Relaxed point defects in Nb3GaN (Cmcm)

Each is one defect in a periodic cell, named by the atoms that it adds and removes. Nearby atoms may have rearranged, and its site needn't be the most stable one. Unless it was free, the lattice is the bulk crystal's, which may come from another functional.

One N vacancy (Ga12N11Nb36), relaxed in r2SCANh:
59
Lattice="-9.8705 0 0 0 -10.5414 0 4.9353 5.2707 8.3087" pbc="T T T"
N -8.223 -5.271 0
N -4.935 -5.271 0
N -1.647 -5.271 0
N -6.562 0 0
N -3.309 0 0
Nb -6.587 -6.675 0.436
Nb -3.283 -6.675 0.436
Nb 0 -6.672 0.449
Nb -8.155 -1.425 0.448
Nb -4.935 -1.408 0.443
Nb -1.716 -1.425 0.448
Nb 0 0.363 1.9
Ga -8.254 -7.993 2.087
Ga -4.935 -7.967 2.081
Ga -1.617 -7.993 2.087
Nb -8.23 -4.789 2.085
Nb -4.935 -4.804 2.1
Nb -1.64 -4.789 2.085
Ga -6.573 -2.727 2.087
Ga -3.297 -2.727 2.087
Ga 0 -2.672 2.051
Nb -6.576 0.501 2.071
Nb -3.295 0.501 2.071
Nb -6.572 -6.663 3.749
Nb -3.298 -6.663 3.749
Nb 0 -6.656 3.749
Nb -4.935 -1.404 3.735
Nb -1.645 -1.408 3.739
Nb 1.645 -1.408 3.739
N -6.59 -0.004 4.139
N -3.28 -0.004 4.139
N 0 0.011 4.078
N -4.935 -5.282 4.231
N -1.655 -5.267 4.169
N 1.655 -5.267 4.169
Nb -6.581 -3.863 4.57
Nb -3.29 -3.863 4.57
Nb 0 -3.866 4.574
Nb -4.935 1.385 4.56
Nb -1.637 1.392 4.56
Nb 1.637 1.392 4.56
Nb -1.641 -5.771 6.238
Nb 1.641 -5.771 6.238
Ga -1.638 -2.543 6.222
Ga 1.638 -2.543 6.222
Nb -3.295 -0.482 6.224
Nb 0 -0.467 6.209
Nb 3.295 -0.482 6.224
Ga -3.318 2.722 6.222
Ga 0 2.696 6.228
Ga 3.318 2.722 6.222
Ga -4.935 -2.599 6.257
Nb -4.935 -5.634 6.409
Nb 0 -3.863 7.865
Nb -3.22 -3.846 7.86
Nb 3.22 -3.846 7.86
Nb -4.935 1.402 7.859
Nb -1.652 1.404 7.872
Nb 1.652 1.404 7.872
